Relaxed point defects in La3Ni3Sn (Cmcm)

Each is one defect in a periodic cell, named by the atoms that it adds and removes. Nearby atoms may have rearranged, and its site needn't be the most stable one. Unless it was free, the lattice is the bulk crystal's, which may come from another functional.

One La vacancy (La29Ni30Sn10), relaxed in r2SCAN:
69
Lattice="0 -10.3363 0 -10.7025 5.1682 0 0 0 -14.2473" pbc="T T T"
Sn -2.143 -5.168 -14.199
Sn -8.559 0 -14.199
Ni 0 -4.313 -12.918
La -4.316 -7.335 -12.763
Ni -8.526 -4.267 -12.845
Ni -4.28 -4.257 -12.806
La -6.386 -2.167 -12.763
Ni -6.422 0.911 -12.806
Ni -2.176 0.901 -12.845
La -2.04 -2.074 -12.672
La -8.663 3.094 -12.672
La 0 -7.516 -12.597
Ni -2.223 -8.318 -10.685
La -6.392 -5.083 -10.685
La -2.194 -5.128 -10.685
Ni 0 -3.51 -10.685
Ni -8.479 -3.15 -10.685
Ni -4.198 -3.007 -10.685
La -8.508 0.04 -10.685
La -4.31 0.085 -10.685
Ni -6.505 2.161 -10.685
La 0 -7.516 -8.774
La -2.04 -2.074 -8.698
La -8.663 3.094 -8.698
La -4.316 -7.335 -8.608
Ni -4.28 -4.257 -8.565
La -6.386 -2.167 -8.608
Ni -6.422 0.911 -8.565
Ni -8.526 -4.267 -8.526
Ni 0 -4.313 -8.453
Ni -2.176 0.901 -8.526
Sn -2.143 -5.168 -7.172
Sn -8.559 0 -7.172
Sn 0 -10.319 -7.092
Sn -6.422 -5.178 -7.122
Sn -4.281 -0.01 -7.122
Ni 0 -5.997 -5.772
La -2.128 -8.141 -5.687
Ni -4.267 -6.068 -5.7
Ni -8.554 -6.037 -5.686
La -8.575 -2.973 -5.687
La -4.257 -3.017 -5.667
La 0 -2.988 -5.675
Ni -6.435 -0.899 -5.7
Ni -2.148 -0.869 -5.686
La -6.445 2.151 -5.667
Ni -4.275 -7.238 -3.562
Ni 0 -7.123 -3.562
La -6.433 -5.245 -3.562
La -2.126 -5.234 -3.562
Ni -6.428 -2.07 -3.562
Ni -2.147 -2.108 -3.562
La -8.576 -0.066 -3.562
La -4.269 -0.077 -3.562
La 0 -0.075 -3.562
Ni -8.556 3.06 -3.562
La -4.257 -3.017 -1.457
La -6.445 2.151 -1.457
La -2.128 -8.141 -1.437
Ni -4.267 -6.068 -1.424
Ni -8.554 -6.037 -1.438
Ni 0 -5.997 -1.352
La -8.575 -2.973 -1.437
La 0 -2.988 -1.449
Ni -6.435 -0.899 -1.424
Ni -2.148 -0.869 -1.438
Sn 0 -10.319 -0.032
Sn -6.422 -5.178 -0.002
Sn -4.281 -0.01 -0.002

One Ni vacancy (La30Ni29Sn10), relaxed in r2SCAN:
69
Lattice="0 -10.3363 0 -10.7025 5.1682 0 0 0 -14.2473" pbc="T T T"
Sn -6.416 -5.166 -14.242
Sn -4.286 0.002 -14.242
La -4.27 -7.317 -12.763
La 0 -7.317 -12.771
Ni -8.559 -4.258 -12.773
Ni -4.277 -4.261 -12.799
Ni 0 -4.254 -12.827
La -6.432 -2.149 -12.763
La -2.141 -2.135 -12.788
Ni -6.425 0.907 -12.799
Ni -2.143 0.91 -12.773
La -8.562 3.033 -12.788
La 0 -10.24 -10.69
Ni -2.122 -8.188 -10.663
La -6.417 -5.068 -10.679
La -2.139 -5.05 -10.689
Ni -8.581 -3.02 -10.663
Ni -4.298 -3.012 -10.701
Ni 0 -2.996 -10.738
La -8.564 0.118 -10.689
La -4.285 0.1 -10.679
Ni -6.404 2.156 -10.701
La -4.265 -7.309 -8.579
La 0 -7.302 -8.627
Ni -8.561 -4.26 -8.554
Ni -4.269 -4.25 -8.596
Ni 0 -4.224 -8.637
La -6.437 -2.141 -8.579
La -2.153 -2.137 -8.601
Ni -6.434 0.918 -8.596
Ni -2.142 0.908 -8.554
La -8.55 3.031 -8.601
Sn 0 -10.315 -7.119
Sn -6.398 -5.168 -7.113
Sn -2.143 -5.155 -7.144
Sn -8.559 0.013 -7.144
Sn -4.304 0 -7.113
Ni -8.554 -6.055 -5.687
La 0 -3.001 -5.685
Ni -2.148 -0.887 -5.687
La -2.163 -8.219 -5.642
Ni -4.224 -6.098 -5.639
La -8.539 -3.051 -5.642
La -4.255 -3.025 -5.641
Ni -6.479 -0.93 -5.639
La -6.447 2.143 -5.641
La -6.396 -5.275 -3.558
Ni -2.141 -2.16 -3.582
La -4.307 -0.107 -3.558
La 0 -0.117 -3.558
Ni -8.561 3.008 -3.582
Ni -4.275 -7.328 -3.548
La -2.13 -5.295 -3.549
Ni -6.428 -2.159 -3.548
La -8.573 -0.126 -3.549
Ni 0 -7.473 -3.417
La -2.144 -8.197 -1.473
Ni -8.551 -6.083 -1.469
Ni -4.262 -6.049 -1.459
Ni 0 -6.03 -1.461
La -8.558 -3.029 -1.473
La -4.287 -3.012 -1.471
La 0 -3.019 -1.499
Ni -6.441 -0.881 -1.459
Ni -2.152 -0.915 -1.469
La -6.415 2.156 -1.471
Sn 0 -10.331 -0.005
Sn -2.142 -5.164 -0.003
Sn -8.561 0.004 -0.003

One Sn vacancy (La30Ni30Sn9), relaxed in r2SCAN:
69
Lattice="0 -10.3363 0 -10.7025 5.1682 0 0 0 -14.2473" pbc="T T T"
Ni 0 -4.147 -12.902
La -2.136 -2.056 -12.867
La -8.567 3.113 -12.867
La -4.265 -7.314 -12.757
La 0 -7.341 -12.762
Ni -4.238 -4.209 -12.789
La -6.437 -2.146 -12.757
Ni -6.465 0.96 -12.789
Ni -8.43 -4.224 -12.734
Ni -2.272 0.944 -12.734
Ni 0 -2.897 -10.804
Ni -2.114 -8.177 -10.669
La -6.41 -5.081 -10.676
La -2.121 -4.997 -10.723
Ni -8.588 -3.009 -10.669
Ni -4.279 -3.003 -10.687
La -4.292 0.087 -10.676
La -8.581 0.172 -10.723
Ni -6.424 2.165 -10.687
La 0 -10.23 -10.642
Ni 0 -4.195 -8.705
La -4.254 -7.308 -8.581
La 0 -7.294 -8.619
Ni -8.564 -4.277 -8.574
Ni -4.279 -4.245 -8.584
La -6.449 -2.14 -8.581
La -2.139 -2.139 -8.61
Ni -6.423 0.923 -8.584
Ni -2.138 0.891 -8.574
La -8.564 3.029 -8.61
Sn -6.415 -5.168 -7.124
Sn -2.106 -5.168 -7.124
Sn -8.596 0 -7.124
Sn -4.287 0 -7.124
Sn 0 0 -7.124
Ni -8.564 -6.059 -5.673
Ni -4.279 -6.091 -5.663
La -4.254 -3.028 -5.666
Ni -6.423 -0.923 -5.663
Ni -2.138 -0.891 -5.673
La -6.449 2.14 -5.666
La -2.139 -8.198 -5.637
La -8.564 -3.029 -5.637
La 0 -3.042 -5.628
Ni 0 -6.141 -5.542
Ni -4.279 -7.333 -3.56
La -6.41 -5.255 -3.572
Ni -6.424 -2.165 -3.56
Ni -2.114 -2.159 -3.579
La -4.292 -0.087 -3.572
La 0 -0.107 -3.606
Ni -8.588 3.009 -3.579
La -2.121 -5.34 -3.524
La -8.581 -0.172 -3.524
Ni 0 -7.439 -3.443
Ni -8.43 -6.113 -1.513
Ni -4.238 -6.128 -1.459
La -4.265 -3.022 -1.49
La 0 -2.995 -1.485
Ni -6.465 -0.96 -1.459
Ni -2.272 -0.944 -1.513
La -6.437 2.146 -1.49
La -2.136 -8.281 -1.381
La -8.567 -3.113 -1.381
Ni 0 -6.189 -1.345
Sn -6.352 -5.168 0
Sn -2.136 -5.168 0
Sn -8.566 0 0
Sn -4.35 0 0
